Relaxed structures: amorphous Ti49Te51 oxide

A learned potential made each cell by melting and quenching, and DFT then relaxed it at 0 K.

A cell of the glass, with its volume free (O66Te17Ti16), relaxed in r2SCAN+rVV10:
99
Lattice="11.2185 0 0 0 11.2185 0 0 0 11.2185" pbc="T T T"
O 10.778 10.304 0.036
O 8.776 1.848 0.347
O 2.335 5.098 0.47
Te 6.927 1.978 0.637
O 0.269 1.598 0.662
O 10.089 6.736 0.748
Ti 0.503 5.736 0.816
O 8.41 9.34 0.817
O 5.457 8.245 1.147
Ti 1.935 0.937 1.312
Ti 10.284 3.06 1.285
Te 3.61 4.064 1.279
O 8.864 4.295 1.318
O 7.353 6.678 1.49
O 3.56 0.051 1.93
O 2.559 2.586 1.875
Ti 9.134 7.644 1.876
Te 10.324 10.684 1.907
O 6.62 3.298 1.981
O 1.289 6.973 1.953
O 0.181 4.353 2.077
Te 2.643 8.225 2.236
O 10.453 8.898 2.428
O 0.93 10.985 2.376
Ti 7.698 4.909 2.477
O 3.917 6.91 2.741
Ti 6.004 7.586 2.8
O 9.987 2.189 2.875
O 5.914 5.687 3.247
O 9.234 6.285 3.185
O 7.568 8.528 3.23
O 4.529 9.243 3.514
Te 4.461 11.128 3.584
O 2.958 4.566 3.813
O 1.812 8.728 3.844
O 8.267 4.277 4.2
Te 1.161 3.768 4.346
Ti 4.264 5.686 4.301
O 0.46 5.519 4.582
O 2.962 0.091 4.682
Te 9.035 2.269 4.658
Ti 9.727 5.454 4.817
O 5.986 7.628 4.881
O 9.241 9.747 4.867
O 10.411 3.53 5.093
Ti 7.832 8.49 5.088
O 3.314 6.966 5.282
O 10.425 0.955 5.379
O 7.244 0.465 5.511
O 8.755 7.074 5.516
Te 1.487 8.028 5.608
O 4.976 4.781 5.772
O 0.568 9.815 5.841
Ti 4.63 8.314 5.897
O 5.067 10.204 6.036
O 1.845 3.562 6.171
O 2.873 9.126 6.308
Te 10.13 10.554 6.312
O 4.072 1.444 6.634
O 8.332 2.912 6.626
Ti 3.162 11.108 6.636
O 9.993 5.422 6.72
Te 5.695 3.407 6.796
O 7.426 9.261 6.864
Te 6.564 10.967 7.041
O 1.79 0.79 7.409
O 4.87 7.482 7.411
Ti 2.556 2.51 7.486
O 1.862 7.238 7.825
Te 8.949 6.432 7.931
O 4.271 3.322 8.101
O 6.448 4.476 8.171
O 10.293 7.755 8.249
O 8.717 0.709 8.315
O 10.581 2.757 8.386
Te 8.668 2.573 8.464
O 4.043 10.446 8.454
Ti 3.603 7.172 8.715
O 1.772 3.042 9.023
Te 0.258 4.377 9.019
O 0.534 9.899 8.952
Ti 0.789 7.985 9.125
O 9.47 5.162 9.221
O 3.821 5.556 9.241
Ti 5.163 4.216 9.707
O 5.025 8.063 9.848
Te 0.409 0.274 9.943
O 2.655 8.515 9.91
O 7.707 7.714 10.033
Te 8.189 9.566 10.179
Te 4.167 9.786 10.181
O 6.499 10.353 10.173
O 6.585 2.935 10.286
O 0.737 6.661 10.277
O 2.135 0.169 10.789
O 11.145 4.105 10.847
O 4.102 3.188 10.891
O 5.702 5.488 10.944
Ti 6.268 7.172 11.119

A cell of the glass, with its volume free (O66Te17Ti16), relaxed in r2SCAN+rVV10:
99
Lattice="11.0627 0 0 0 11.0627 0 0 0 11.0627" pbc="T T T"
Te 10.131 3.47 0.031
Te 10.221 8.806 0.084
O 3.459 8.949 0.264
O 1.546 7.228 0.419
O 9.032 10.291 0.563
Ti 4.167 2.283 0.655
O 3.966 5.9 0.672
O 0.785 4.742 0.797
O 7.601 2.08 0.915
O 8.933 4.381 1.109
O 9.697 7.403 1.123
Te 6.928 7.425 1.174
O 2.372 2.443 1.415
O 3.722 0.368 1.485
Te 3.129 7.555 1.462
Ti 7.136 3.779 1.599
Te 1.794 0.332 1.76
O 5.172 3.125 1.792
O 6.78 5.73 1.902
O 10.197 1.505 2.094
Ti 1.757 4.027 2.12
O 5.307 7.979 2.075
Te 8.964 0.103 2.314
O 10.424 9.859 2.611
O 1.962 9.625 2.666
O 2.811 5.157 3.094
Te 5.892 9.929 3.084
O 0.457 3.531 3.186
O 7.48 3.586 3.405
O 1.376 0.963 3.504
O 7.317 8.711 3.54
O 1.063 7.483 3.697
Ti 10.795 2.016 3.976
Te 10.502 6.234 4.026
Te 4.461 4.818 4.087
Te 0.553 9.277 4.077
O 4.478 9.405 4.247
O 6.639 0.125 4.31
O 9.372 0.702 4.354
O 9.884 8.004 4.498
O 8.47 6.001 4.647
O 3.647 3.236 4.8
O 9.784 3.343 4.987
Ti 7.894 4.151 5.045
Ti 7.91 7.824 5.128
O 3.975 6.058 5.406
O 3.483 0.579 5.643
O 0.746 2.068 5.629
O 6.193 4.623 5.607
Ti 7.959 0.399 5.682
O 0.103 5.656 5.683
O 6.346 7.378 5.798
Ti 2.569 2.252 5.936
O 7.513 2.408 5.915
O 8.236 9.587 5.957
Te 4.22 9.964 6.114
O 2.536 9.181 6.2
Ti 10.93 3.77 6.459
O 1.791 3.986 6.762
Ti 5.29 6.17 6.817
O 6.372 0.434 6.921
Te 5.841 2.258 6.869
O 9.242 0.718 7.036
O 9.052 4.614 6.99
O 11.013 8.949 6.95
O 8.799 7.39 7.143
O 4.34 4.579 7.614
Te 1.312 7.875 7.607
O 3.08 2.096 7.733
Te 8.897 9.211 7.932
O 10.757 2.798 7.983
O 6.74 5.663 8.021
O 4.669 7.376 8.046
O 6.994 8.99 8.177
Ti 2.897 3.904 8.28
Te 8.56 5.803 8.345
Te 1.684 0.01 8.631
Ti 9.628 1.432 8.609
O 6.39 2.713 8.572
O 4.41 9.972 8.921
O 0.158 7.108 8.981
O 1.719 9.181 9.004
Ti 5.629 8.578 9.194
O 2.202 5.342 9.288
O 10.994 0.342 9.355
O 8.06 0.579 9.434
O 8.795 2.912 9.722
O 8.935 8.323 9.781
O 10.44 4.875 9.874
O 2.588 0.457 10.178
Ti 7.121 1.872 10.16
Te 4.957 5.207 10.195
O 3.809 3.498 10.276
Ti 0.893 5.962 10.294
O 6.14 7.022 10.488
O 5.339 1.173 10.72
Ti 4.42 10.498 10.707
O 6.412 4.187 10.83
O 5.952 9.569 10.832

A cell of the glass, with its volume free (O68Te17Ti17), relaxed in r2SCAN+rVV10:
102
Lattice="11.2117 0 0 0 11.2117 0 0 0 11.2117" pbc="T T T"
O 1.773 9.691 0.011
Ti 9.527 4.142 0.062
O 0.206 4.618 0.096
O 7.523 2.164 0.228
O 7.723 4.863 0.41
O 3.481 7.202 0.463
O 4.534 10.384 0.637
Ti 6.141 3.964 0.704
Ti 8.953 9.202 0.771
Te 0.294 0.996 0.985
O 7.191 9.727 0.964
O 8.663 7.306 1.143
Te 1.214 8.22 1.141
O 5.206 2.3 1.217
O 10.721 8.876 1.445
O 1.108 2.543 1.635
O 9.857 3.783 1.849
Ti 3.976 5.792 1.758
Te 6.631 1.24 1.865
O 9.878 1.075 1.956
O 2.439 4.951 2
Ti 0.623 4.408 2.149
O 5.435 4.763 2.274
O 10.999 6.138 2.287
O 0.825 10.969 2.343
O 7.368 2.947 2.467
O 8.863 9.777 2.791
Ti 9.398 6.789 2.928
O 4.136 6.99 3.197
O 2.998 0.786 3.458
O 7.45 7.568 3.483
Ti 9.977 11.205 3.549
O 5.639 1.097 3.571
Te 8.9 3.322 3.586
O 8.589 5.233 3.612
O 2.664 9.229 3.634
Te 7.044 9.347 3.553
Te 4.018 2.262 3.893
O 0.421 3.967 3.884
Ti 1.703 10.825 4.073
O 8.729 0.908 4.278
O 0.293 1.23 4.396
O 9.999 7.527 4.418
O 11.126 9.935 4.57
Te 3.679 8.041 4.674
Te 6.359 5.242 4.774
O 7.238 3.543 4.934
O 5.341 8.842 4.909
O 2.51 2.862 5.249
O 4.659 4.478 5.237
Ti 0.651 2.717 5.263
O 7.952 9.738 5.259
O 4.634 1.839 5.743
Ti 10.793 8.522 5.749
O 2.254 10.872 5.813
O 1.117 7.48 5.856
Te 6.513 1.346 6.043
O 10.186 3.496 6.055
O 2.126 5.034 6.638
O 6.869 5.62 6.556
Ti 3.587 3.841 6.691
O 9.267 8.298 6.945
O 6.306 10.94 7.038
O 0.781 1.743 7.082
Te 7.571 9.263 7.073
Te 9.689 4.939 7.176
O 0.202 9.756 7.197
Ti 1.417 11.115 7.389
Te 1.932 6.721 7.508
O 6.325 2.418 7.589
O 4.641 4.777 7.856
O 3.257 2.515 8.059
O 8.354 4.006 8.094
O 0.157 6.775 8.143
O 8.674 10.532 8.116
Ti 6.451 4.603 8.191
O 11.006 4.271 8.412
Te 10.708 2.178 8.594
O 2.595 10.568 8.62
O 11.188 0.217 9.016
Te 10.186 9.745 9.094
O 2.113 5.566 9.303
O 6.767 5.985 9.28
Te 7.211 1.721 9.577
O 1.056 2.433 9.713
O 4.44 9.04 9.734
O 6.097 3.309 9.814
Te 2.912 2.8 9.87
Ti 0.404 5.779 9.906
O 6.181 0.192 9.995
O 9.521 5.746 10.088
Te 4.602 6.914 10.146
O 8.505 8.378 10.094
Ti 3.194 10.412 10.344
O 9.842 2.599 10.416
O 3.195 1.088 10.564
Ti 8.005 6.724 10.65
O 0.627 7.368 10.797
O 9.565 10.52 10.792
Ti 5.851 9.743 10.927
O 6.094 7.645 11.086
O 4.807 5.159 11.191

A cell of the glass, with its volume free (O66Te17Ti16), relaxed in r2SCAN+rVV10:
99
Lattice="11.197 0 0 0 11.197 0 0 0 11.197" pbc="T T T"
O 7.614 5.227 0.33
O 2.993 10.552 0.284
O 8.168 9.399 0.45
O 10.423 9.846 0.372
O 4.961 5.655 0.581
Te 6.19 9.121 0.63
O 9.18 1.05 0.742
O 9.802 3.765 0.8
Te 4.105 4.033 1.046
Te 1.209 6.375 0.958
O 2.514 1.906 1.138
Te 0.609 2.61 1.077
Ti 9.216 5.636 1.05
O 1.2 8.324 1.181
O 5.022 0.715 1.413
O 4.281 8.471 1.37
O 1.276 4.237 1.613
Ti 9.235 10.716 1.628
Te 3.087 0.235 1.936
O 6.711 7.824 1.861
O 1.073 10.764 1.945
Te 6.643 1.409 2.095
O 10.885 6.224 2.084
O 5.705 3.543 2.238
O 2.536 6.295 2.329
O 7.388 10.827 2.349
O 8.518 6.336 2.618
O 10.176 8.954 2.82
Te 3.863 7.61 2.988
Ti 0.826 9.3 3.036
O 9.875 0.496 3.286
O 2.658 8.973 3.422
Ti 7.002 7.243 3.582
Ti 9.861 7.242 3.621
O 6.302 1.673 3.925
O 6.057 5.756 3.906
O 3.511 2.294 3.984
Ti 6.328 3.934 3.995
O 8.111 3.812 4.057
O 5.711 8.566 4.177
O 0.462 7.627 4.366
O 8.409 7.856 4.608
O 10.072 5.647 4.718
O 0.69 10.333 4.668
O 4.549 10.984 4.763
Te 10.53 0.335 5.021
O 0.535 1.866 4.971
Ti 4.586 1.7 5.146
Te 5.994 10.03 5.436
O 5.539 3.392 5.583
O 2.901 6.872 5.61
Te 9.244 4.229 5.688
Te 1.013 6.421 5.739
Te 1.817 2.865 6.069
O 7.768 5.159 6.385
O 3.145 1.655 6.533
O 5.269 5.711 6.716
O 5.198 9.023 6.818
O 10.144 9.295 6.819
O 5.936 0.603 6.869
O 10.379 5.157 7.142
O 2.523 9.619 7.067
Ti 3.723 6.321 7.187
O 0.782 7.522 7.224
O 7.695 2.819 7.3
Ti 6.294 4.285 7.343
Te 8.545 8.57 7.421
O 0.817 2.823 7.689
O 2.674 4.909 7.682
O 0.405 0.058 7.808
Te 7.591 1.004 7.757
Ti 0.771 9.387 7.879
O 5.072 3.07 8.168
Te 3.846 9.43 8.385
O 9.127 7.247 8.631
O 3.901 7.554 8.569
Ti 10.144 5.616 8.839
Ti 0.36 1.394 9.049
O 6.406 5.168 9.007
O 8.392 9.626 8.984
O 2.72 2.309 9.272
Ti 1.924 4.144 9.285
O 9.713 1.698 9.357
Te 4.533 1.839 9.441
O 2.13 9.321 9.443
O 6.885 1.234 9.459
O 9.174 4.261 9.482
O 0.603 5.457 9.486
O 11.084 8.981 9.496
O 0.619 2.981 10.407
O 6.336 7.839 10.407
Ti 9.466 8.711 10.398
O 0.771 0.401 10.477
Te 8.711 2.755 10.635
O 2.953 4.648 10.603
Ti 6.292 5.989 10.569
O 5.08 2.991 10.922
O 9.71 6.905 11.011
Ti 1.162 9.9 11.037

A cell of the glass, with its volume free (O66Te17Ti16), relaxed in r2SCAN+rVV10:
99
Lattice="11.2694 0 0 0 11.2694 0 0 0 11.2694" pbc="T T T"
O 7.766 2.643 0.28
O 3.817 5.973 0.505
Te 4.956 8.842 0.521
O 10.023 6.744 0.807
Te 10.883 8.468 0.773
Te 9.075 0.792 0.981
Te 2.186 5.201 1.084
O 8.648 8.967 1.116
Ti 2.701 0.092 1.198
Ti 4.602 2.608 1.272
O 8.355 4.738 1.285
O 2.881 3.504 1.5
O 4.509 10.436 1.47
O 6.227 1.622 1.821
O 1.378 1.016 1.939
O 5.684 4.037 1.923
O 5.875 8.07 1.986
O 10.314 11.019 1.955
Ti 7.306 3.241 2.089
O 9.003 2.033 2.427
Te 9.523 5.737 2.389
O 1.916 9.866 2.402
O 3.898 1.312 2.477
Ti 7.611 8.586 2.53
O 8.084 6.8 2.843
O 0.784 7.326 2.758
Ti 5.466 0.334 3.111
O 7.045 10.427 3.055
Te 2.338 8.181 3.225
Ti 0.524 11.224 3.249
O 0.376 3.679 3.597
O 8.239 3.936 3.699
O 2.789 5.037 3.796
Ti 10.071 2.78 4.015
Te 2.219 3.236 4.112
O 11.14 9.672 4.086
O 8.613 8.843 4.167
O 4.403 10.398 4.174
O 10.762 1.152 4.261
O 6.198 1.26 4.505
Te 4.774 5.498 4.54
O 1.903 0.249 4.604
O 4.948 3.633 4.652
Te 8.415 10.629 4.665
O 9.619 5.816 4.955
O 2.027 8.535 5.06
O 6.593 5.789 5.332
Ti 8.067 4.792 5.399
O 9.775 3.171 5.716
Ti 0.252 9.113 5.74
Te 3.31 10.842 5.653
O 3.944 1.314 5.901
Ti 5.586 2.282 5.986
O 1.987 3.491 5.959
O 7.254 10.194 6.063
O 3.954 5.796 6.219
O 7.291 3.29 6.318
O 9.945 10.279 6.295
O 10.802 7.595 6.442
Te 10.716 5.711 6.589
O 1.063 10.363 6.902
Te 10.879 0.569 7.027
O 8.88 1.044 7.33
O 4.644 3.331 7.292
O 9.001 5.125 7.26
O 6.191 1.116 7.449
Ti 8.77 2.939 7.504
Te 3.134 4.411 7.514
Ti 7.22 11.016 7.745
O 5.909 9.622 8.216
O 10.618 2.923 8.307
Te 6.182 7.763 8.349
O 2.997 0.151 8.733
O 11.196 6.256 8.675
O 1.582 8.67 8.773
O 11.215 0.203 8.877
O 2.639 2.815 8.875
O 4.302 5.301 8.856
O 7.956 3.194 9.033
O 7.878 7.92 9.178
Ti 1.516 10.452 9.208
Te 4.06 1.684 9.361
Te 1.544 6.854 9.387
O 8.179 10.73 9.365
O 5.205 7.452 9.908
Te 0.044 2.946 10.068
O 6.852 5.357 10.395
O 10.179 8.994 10.37
Ti 8.27 9.276 10.361
Ti 5.04 5.228 10.455
Ti 8.191 4.121 10.599
O 10.083 4.249 10.588
O 1.571 4.824 10.604
O 4.816 3.398 10.742
O 1.82 10.535 10.996
O 6.497 9.593 11.07
O 3.591 1.301 11.207
O 10.397 1.585 11.168
O 1.122 7.488 11.163

A cell of the glass, with its volume free (O68Te17Ti17), relaxed in r2SCAN+rVV10:
102
Lattice="11.2605 0 0 0 11.2605 0 0 0 11.2605" pbc="T T T"
O 5.957 7.971 0.143
O 10.686 2.792 0.326
Te 6.715 0.898 0.444
O 0.246 0.47 0.576
O 2.388 2.48 0.625
Te 1.238 9.978 0.654
O 1.513 7.513 0.806
O 8.612 0.87 0.893
O 6.581 3.214 0.869
Te 3.173 6.642 1.186
O 2.092 5.053 1.314
Ti 10.037 1.558 1.664
O 10.552 5.19 1.827
Ti 11.012 7.076 1.779
O 11.097 9.268 1.777
O 7.398 5.727 1.95
O 6.218 0.624 2.218
O 4.706 4.861 2.218
O 9.25 7.833 2.174
Te 2.377 3.496 2.435
Te 6.392 4.108 2.475
O 0.671 2.489 2.583
O 9.287 2.907 2.608
Te 7.399 7.607 2.582
O 2.894 8.692 2.81
Te 3.635 10.339 3.027
O 1.639 11.142 3.042
O 8.012 9.884 3.078
O 10.376 0.32 3.161
Ti 9.85 9.78 3.205
Ti 10.587 3.935 3.385
O 0.452 7.017 3.417
O 5.393 9.596 3.458
O 1.219 4.572 3.707
Ti 6.666 10.863 3.876
Ti 0.82 1.066 4.067
O 7.812 7.242 4.341
O 7.965 0.848 4.648
O 2.575 1.998 4.563
O 9.657 4.895 4.612
O 5.395 1.274 4.753
O 10.076 9.183 4.832
O 10.873 2.593 4.86
Ti 1.049 6.138 4.949
O 3.42 10.578 4.992
O 2.86 6.342 5.198
O 6.682 5.041 5.405
Ti 8.188 5.782 5.535
O 0.854 0.154 5.692
O 6.55 10.026 5.686
Te 3.84 1.314 5.808
Te 7.465 2.054 5.956
O 0.119 7.352 6.086
O 0.557 4.81 6.176
Te 4.39 6.609 6.287
Te 1.799 9.817 6.276
Ti 10.397 3.575 6.354
O 4.501 3.16 6.541
Ti 9.985 8.377 6.576
O 9.216 1.877 6.842
O 8.643 7.115 6.898
O 8.909 4.548 7.005
O 8.908 10.321 6.977
O 3.604 8.06 7.189
O 6.779 0.964 7.347
O 0.088 9.687 7.355
Ti 6.824 10.37 7.358
Te 10.248 0.157 7.715
O 2.584 10.712 7.694
O 3.878 5.543 7.757
O 11.233 3.257 7.986
Te 4.385 3.41 8.426
Te 1.083 4.793 8.351
O 5.249 10.208 8.356
O 2.534 3.235 8.646
O 6.892 5.281 8.578
Ti 8.676 5.613 8.589
O 10.708 6.023 8.575
O 4.37 1.492 8.782
O 9.856 8.418 8.759
O 1.663 7.313 8.966
O 5.469 7.485 9.015
O 7.386 9.346 9.007
Ti 3.485 7.54 9.107
Ti 3.741 11.125 9.262
O 9.46 11.125 9.476
Ti 0.028 7.546 9.649
O 9.094 4.512 10.049
O 8.079 6.991 10.016
O 3.585 9.078 9.962
O 0.778 4.462 10.249
Ti 5.705 9.377 10.192
Te 8.87 9.372 10.179
O 2.225 0.273 10.306
Te 6.328 6.303 10.273
O 0.299 9.337 10.423
Te 1.1 1.871 10.646
O 3.601 6.303 10.626
O 4.861 10.946 10.832
O 10.585 6.683 11.133
Ti 10.462 4.669 11.171
O 7.167 10.283 11.247
